Relaxed crystal structures

VS4 (C2/c), relaxed in r2SCAN+rVV10:
{"group": "C2/c", "cell": {"a": 12.808, "b": 10.344, "c": 6.792, "beta": 110.87}, "sites": [["V", "8f", 0.1259, 0.2486, 0.3759], ["S", "8f", 0.0168, 0.3464, 0.0278], ["S", "8f", 0.0317, 0.1509, 0.0422], ["S", "8f", 0.2225, 0.2021, 0.7443], ["S", "8f", 0.247, 0.0687, 0.5467]]}

TlVF3 (Pm-3m), relaxed in r2SCAN+rVV10:
{"group": "Pm-3m", "cell": {"a": 4.156}, "sites": [["Tl", "1a", 0, 0, 0], ["V", "1b", 0.5, 0.5, 0.5], ["F", "3c", 0, 0.5, 0.5]]}

K2CoVF6 (I4/mmm), relaxed in r2SCAN+rVV10:
{"group": "I4/mmm", "cell": {"a": 5.696, "c": 8.25}, "sites": [["K", "4d", 0, 0.5, 0.25], ["Co", "2a", 0, 0, 0], ["V", "2b", 0, 0, 0.5], ["F", "4e", 0, 0, 0.2534], ["F", "8h", 0.2494, 0.2494, 0]]}

MnV3O6 (R3), relaxed in r2SCAN+rVV10:
{"group": "R3", "cell": {"a": 4.987, "c": 13.901}, "sites": [["Mn", "3a", 0, 0, 0.357], ["V", "3a", 0, 0, 0.1521], ["V", "3a", 0, 0, 0.6499], ["V", "3a", 0, 0, 0.8478], ["O", "9b", 0.32, -0.0086, 0.2418], ["O", "9b", 0.6864, 0.9696, 0.7482]]}

Mn3Ti2V3O12 (P1), relaxed in r2SCAN+rVV10:
{"group": "P1", "cell": {"a": 5.081, "b": 5.1, "c": 9.619, "alpha": 74.62, "beta": 90.1, "gamma": 119.88}, "sites": [["V", "1a", 0.327, 0.653, 0.02], ["V", "1a", 0.6681, 0.3482, 0.9771], ["V", "1a", 0.1603, 0.3526, 0.4692], ["Mn", "1a", 0.5601, 0.1451, 0.2917], ["Mn", "1a", 0.8097, 0.636, 0.5412], ["Mn", "1a", 0.063, 0.1372, 0.796], ["Ti", "1a", 0.9187, 0.844, 0.2178], ["Ti", "1a", 0.4203, 0.8602, 0.7123], ["O", "1a", 0.2946, 0.2386, 0.1201], ["O", "1a", 0.6386, 0.9517, 0.1187], ["O", "1a", 0.9319, 0.5877, 0.1176], ["O", "1a", 0.1549, 0.7312, 0.3663], ["O", "1a", 0.9109, 0.1007, 0.3702], ["O", "1a", 0.5535, 0.484, 0.366], ["O", "1a", 0.799, 0.2168, 0.6184], ["O", "1a", 0.1617, 0.9748, 0.6134], ["O", "1a", 0.3963, 0.5732, 0.6152], ["O", "1a", 0.6506, 0.7161, 0.8718], ["O", "1a", 0.3978, 0.0539, 0.8713], ["O", "1a", 0.0594, 0.4716, 0.8757]]}

CrV3O5F (P1), relaxed in r2SCAN+rVV10:
{"group": "P1", "cell": {"a": 5.472, "b": 5.46, "c": 5.541, "alpha": 54.69, "beta": 53.77, "gamma": 54.66}, "sites": [["Cr", "1a", 0.15, 0.15, 0.15], ["V", "1a", 0.3363, 0.3483, 0.3688], ["V", "1a", 0.6679, 0.6142, 0.6883], ["V", "1a", 0.867, 0.8139, 0.845], ["F", "1a", 0.5742, 0.9111, 0.2667], ["O", "1a", 0.2609, 0.5288, 0.955], ["O", "1a", 0.9585, 0.2226, 0.561], ["O", "1a", 0.4432, 0.0334, 0.769], ["O", "1a", 0.7576, 0.4055, 0.0802], ["O", "1a", 0.0717, 0.7421, 0.4449]]}

MnNbV2O6 (R3), relaxed in r2SCAN+rVV10:
{"group": "R3", "cell": {"a": 5.158, "c": 14.068}, "sites": [["Mn", "3a", 0, 0, 0.357], ["V", "3a", 0, 0, 0.1409], ["Nb", "3a", 0, 0, 0.6322], ["V", "3a", 0, 0, 0.8316], ["O", "9b", 0.3062, 0.9803, 0.2327], ["O", "9b", 0.6887, 0.9712, 0.734]]}

CrVO3 (P1), relaxed in r2SCAN+rVV10:
{"group": "P1", "cell": {"a": 10.833, "b": 5.41, "c": 5.401, "alpha": 54.6, "beta": 54.26, "gamma": 54.32}, "sites": [["Cr", "1a", 0.0765, 0.153, 0.153], ["Cr", "1a", 0.5762, 0.1498, 0.1501], ["V", "1a", 0.1728, 0.3505, 0.3489], ["Cr", "1a", 0.6749, 0.3394, 0.3438], ["Cr", "1a", 0.3277, 0.6521, 0.6501], ["V", "1a", 0.8273, 0.6431, 0.6542], ["V", "1a", 0.424, 0.8483, 0.848], ["V", "1a", 0.9275, 0.8355, 0.8478], ["O", "1a", 0.2788, 0.9408, 0.2507], ["O", "1a", 0.7794, 0.9397, 0.2426], ["O", "1a", 0.1266, 0.5553, 0.9366], ["O", "1a", 0.6254, 0.5511, 0.9423], ["O", "1a", 0.4702, 0.2495, 0.5563], ["O", "1a", 0.9704, 0.2485, 0.5563], ["O", "1a", 0.2197, 0.0556, 0.7499], ["O", "1a", 0.721, 0.054, 0.7481], ["O", "1a", 0.3754, 0.4406, 0.055], ["O", "1a", 0.8762, 0.4292, 0.0631], ["O", "1a", 0.0292, 0.7541, 0.4348], ["O", "1a", 0.5299, 0.7452, 0.4377]]}

CrVO3 (P1), relaxed in r2SCAN+rVV10:
{"group": "P1", "cell": {"a": 8.539, "b": 4.948, "c": 5.426, "alpha": 89.84, "beta": 121.97, "gamma": 89.85}, "sites": [["Cr", "1a", 0.347, 0.25, 0.041], ["V", "1a", 0.3516, 0.755, 0.5417], ["Cr", "1a", 0.8503, 0.7549, 0.0463], ["Cr", "1a", 0.8501, 0.2532, 0.5446], ["Cr", "1a", 0.1596, 0.2541, 0.4593], ["V", "1a", 0.155, 0.7543, 0.9558], ["V", "1a", 0.6515, 0.7543, 0.4585], ["V", "1a", 0.6586, 0.2582, 0.9609], ["O", "1a", 0.0988, 0.4015, 0.7441], ["O", "1a", 0.5986, 0.9064, 0.7544], ["O", "1a", 0.0988, 0.5986, 0.2513], ["O", "1a", 0.5994, 0.0976, 0.2544], ["O", "1a", 0.2547, 0.9413, 0.7504], ["O", "1a", 0.7548, 0.4461, 0.7567], ["O", "1a", 0.2526, 0.0659, 0.2484], ["O", "1a", 0.7548, 0.5671, 0.2594], ["O", "1a", 0.4096, 0.4016, 0.7556], ["O", "1a", 0.9059, 0.909, 0.7551], ["O", "1a", 0.4055, 0.5909, 0.2494], ["O", "1a", 0.9092, 0.101, 0.258]]}
